Relaxed point defects in MoP4Si2 (R3m)

Each is one defect in a periodic cell, named by the atoms that it adds and removes. Nearby atoms may have rearranged, and its site needn't be the most stable one. Unless it was free, the lattice is the bulk crystal's, which may come from another functional.

Si in place of one P atom (Mo19P75Si39, charge -1), loosely relaxed in r2SCAN+rVV10:
133
Lattice="-12.0948 -8.978 0 1.7278 -14.9634 0 -3.4557 -7.9805 12.5858" pbc="T T T"
Mo -8.654 -20.938 0.004
Mo -10.377 -17.959 0.001
Mo -3.448 -17.96 0
Mo -1.728 -14.977 0.004
Mo 1.727 -14.961 -0.001
Mo -10.354 -11.96 0.004
Mo -6.911 -11.957 0.001
Mo -3.469 -11.964 0.004
Mo -0.012 -11.974 0.001
Mo -8.639 -8.962 0.001
Mo -5.185 -8.97 0
Mo -1.733 -8.979 0
Mo -6.902 -5.974 0.003
Mo -3.451 -5.984 0
Mo 0.002 -5.995 0.002
Mo -1.717 -2.998 0.001
P -10.371 -21.947 1.419
P -6.91 -21.93 1.416
P -8.63 -18.933 1.42
P -5.19 -18.933 1.42
P -10.343 -15.965 1.419
Si -6.908 -15.962 1.438
P -3.475 -15.967 1.42
P 0.005 -15.968 1.418
P -12.077 -12.976 1.416
P -8.622 -12.984 1.419
P -5.196 -12.988 1.419
P -1.739 -12.978 1.415
P -10.361 -9.971 1.418
P -6.911 -9.97 1.416
P -3.459 -9.976 1.419
P -0.003 -9.98 1.416
P -5.178 -6.979 1.419
P -1.723 -6.988 1.419
P -3.448 -3.992 1.416
Si -10.369 -21.948 3.638
Si -6.91 -21.943 3.636
Si -12.094 -18.957 3.638
Si -1.724 -18.957 3.638
Si -8.639 -18.941 3.644
Si -5.18 -18.941 3.644
Si -10.352 -15.972 3.643
Si -3.466 -15.972 3.644
Si 0.005 -15.967 3.638
Si -12.087 -12.973 3.637
Si -8.623 -12.977 3.644
Si -5.195 -12.977 3.643
Si -1.73 -12.974 3.636
Si -10.363 -9.974 3.638
Si -6.909 -9.976 3.638
Si -3.454 -9.976 3.639
Si -5.179 -6.985 3.639
Si -1.726 -6.987 3.638
Si -6.909 -15.964 3.718
P -8.638 -22.942 4.642
P -10.365 -19.954 4.641
P -3.453 -19.954 4.64
P -6.909 -19.949 4.639
P -12.092 -16.96 4.639
P -1.724 -16.961 4.64
P -10.359 -13.971 4.64
P -3.457 -13.97 4.638
P -0.001 -13.971 4.642
P -12.088 -10.977 4.643
P -8.637 -10.975 4.64
P -5.18 -10.975 4.64
P -1.727 -10.977 4.641
P -6.91 -7.98 4.641
P -3.453 -7.983 4.647
P -1.722 -4.99 4.641
P -8.657 -16.973 4.703
P -5.161 -16.973 4.704
P -6.908 -13.946 4.702
P -6.914 -21.948 7.95
P -1.737 -18.958 7.936
P -12.095 -18.945 7.936
P -8.643 -18.947 7.936
P -10.371 -15.955 7.95
P -3.462 -15.967 7.935
P -12.096 -12.966 7.95
P -8.633 -12.97 7.936
P -1.727 -12.969 7.948
P -6.905 -9.981 7.935
P -12.093 -24.937 7.951
P -8.643 -24.938 7.951
P -10.367 -21.949 7.952
P -3.46 -21.949 7.953
P -5.189 -18.96 7.951
P -13.824 -15.958 7.952
P -6.913 -15.961 7.951
P -5.177 -12.969 7.95
P -3.453 -9.977 7.952
Si -12.106 -26.937 8.946
Si -6.906 -23.949 8.946
Si -12.095 -20.939 8.946
Si -8.642 -20.939 8.947
Si -10.369 -17.952 8.949
Si -3.461 -17.958 8.949
Si -1.737 -14.969 8.946
Si -10.36 -11.974 8.947
Si -6.91 -11.972 8.948
Si -10.369 -23.942 8.971
Si -5.189 -20.953 8.959
Si -1.733 -20.947 8.953
Si -13.821 -17.955 8.953
Si -6.917 -17.958 8.951
Si -12.098 -14.958 8.958
Si -8.641 -14.959 8.951
Si -5.181 -14.966 8.951
Si -3.452 -11.972 8.958
Si -5.186 -8.983 8.953
P -12.107 -26.935 11.163
P -8.628 -26.935 11.162
P -13.828 -23.951 11.161
P -6.903 -23.952 11.162
P -10.367 -23.94 11.191
P -5.198 -20.959 11.18
P -12.089 -20.936 11.162
P -8.644 -20.938 11.163
P -1.733 -20.947 11.174
P -13.817 -17.952 11.174
P -6.915 -17.957 11.172
P -3.461 -17.961 11.171
P -10.368 -17.948 11.171
P -8.637 -14.958 11.172
P -5.179 -14.966 11.172
P -12.096 -14.944 11.179
P -6.903 -11.972 11.171
P -3.438 -11.977 11.178
P -5.181 -8.985 11.174
Mo -10.368 -25.957 12.56
Mo -12.118 -22.928 12.561
Mo -8.617 -22.931 12.559

One P vacancy (Mo19P75Si38, charge -3), relaxed in r2SCAN+rVV10:
132
Lattice="-12.0948 -8.978 0 1.7278 -14.9634 0 -3.4557 -7.9805 12.5858" pbc="T T T"
Mo -8.632 -20.953 0.009
Mo -10.366 -17.961 0.015
Mo -6.906 -17.959 0.012
Mo -3.45 -17.954 0.015
Mo -8.64 -14.963 0.01
Mo -5.181 -14.96 0.012
Mo -1.725 -14.957 0.009
Mo -10.371 -11.971 0.009
Mo -6.913 -11.968 0.015
Mo 0.004 -11.967 0.012
Mo -3.454 -11.939 0.013
Mo -12.092 -8.978 0.006
Mo -8.637 -8.979 0.009
Mo -6.888 -6 0.007
Mo -0.03 -6.003 0.016
Mo -1.731 -2.994 0.014
P -10.363 -21.947 1.427
P -6.893 -21.948 1.434
P -8.634 -18.959 1.428
P -5.171 -18.969 1.436
P -10.378 -15.962 1.436
P -6.909 -15.962 1.425
P -3.449 -15.96 1.428
P 0.003 -15.963 1.428
P -12.098 -12.981 1.436
P -8.639 -12.968 1.428
P -5.174 -12.958 1.437
P -1.733 -12.954 1.436
P -10.361 -9.976 1.426
P -6.891 -9.965 1.432
P -0.014 -9.967 1.435
P -3.455 -4.014 1.435
P -3.453 -9.933 1.455
P -5.151 -7.003 1.455
P -1.766 -7.008 1.459
Si -10.359 -21.949 3.65
Si -6.909 -15.964 3.645
Si -10.359 -9.982 3.65
Si -6.846 -21.962 3.66
Si -8.626 -18.965 3.651
Si -5.132 -19 3.663
Si -1.724 -19.007 3.677
Si -12.125 -18.931 3.677
Si -10.423 -15.978 3.663
Si -3.445 -15.951 3.651
Si 0.002 -15.96 3.651
Si -12.135 -13.015 3.662
Si -8.645 -12.973 3.652
Si -5.162 -12.905 3.665
Si -1.741 -12.904 3.662
Si -6.863 -9.956 3.674
Si -3.443 -9.512 3.7
Si -4.801 -7.202 3.7
Si -2.123 -7.22 3.707
P -8.612 -22.939 4.626
P -3.436 -20.057 4.611
P -6.895 -19.957 4.644
P -10.37 -19.949 4.625
P -8.647 -16.957 4.624
P -5.174 -16.974 4.622
P -1.722 -16.977 4.625
P -12.183 -16.923 4.6
P -10.37 -13.972 4.647
P -6.895 -13.956 4.623
P -3.449 -13.956 4.644
P -0.011 -13.954 4.63
P -12.091 -10.993 4.629
P -8.618 -10.971 4.626
P -5.095 -10.904 4.606
P -1.798 -10.906 4.601
P -6.811 -7.948 4.6
P -1.74 -5.093 4.602
P -12.098 -18.961 7.949
P -5.176 -18.958 7.945
P -1.722 -18.958 7.948
P -10.37 -15.969 7.945
P -6.91 -15.964 7.946
P -5.185 -12.964 7.944
P -6.911 -9.975 7.949
P -12.097 -24.941 7.969
P -8.639 -24.944 7.967
P -3.45 -21.952 7.958
P -10.364 -21.95 7.966
P -6.912 -21.947 7.96
P -8.642 -18.96 7.952
P -13.827 -15.967 7.954
P -3.45 -15.966 7.954
P -12.092 -12.969 7.958
P -8.639 -12.967 7.952
P -1.729 -12.974 7.961
P -3.456 -9.974 7.958
Si -12.095 -26.941 8.968
Si -10.368 -23.944 8.971
Si -6.908 -23.943 8.966
Si -12.097 -20.95 8.966
Si -8.638 -20.947 8.973
Si -5.182 -20.949 8.963
Si -1.726 -20.949 8.965
Si -13.821 -17.96 8.964
Si -10.373 -17.962 8.96
Si -6.909 -17.961 8.952
Si -3.45 -17.962 8.961
Si -12.094 -14.968 8.958
Si -8.643 -14.967 8.95
Si -5.184 -14.961 8.952
Si -1.734 -14.966 8.976
Si -10.365 -11.977 8.972
Si -6.911 -11.968 8.961
Si -3.46 -11.974 8.964
Si -5.187 -8.981 8.967
P -12.092 -26.938 11.186
P -8.629 -26.945 11.191
P -13.837 -23.943 11.196
P -10.365 -23.943 11.188
P -6.907 -23.939 11.185
P -12.097 -20.948 11.184
P -8.633 -20.938 11.192
P -5.187 -20.938 11.188
P -1.726 -20.945 11.184
P -13.817 -17.959 11.182
P -10.366 -17.958 11.178
P -3.452 -17.956 11.178
P -6.909 -17.949 11.167
P -12.084 -14.965 11.182
P -8.634 -14.968 11.164
P -5.191 -14.968 11.167
P -6.911 -11.971 11.179
P -3.461 -11.982 11.189
P -5.187 -8.982 11.185
Mo -8.629 -16.951 12.572
Mo -5.19 -16.953 12.573
Mo -6.915 -13.977 12.571
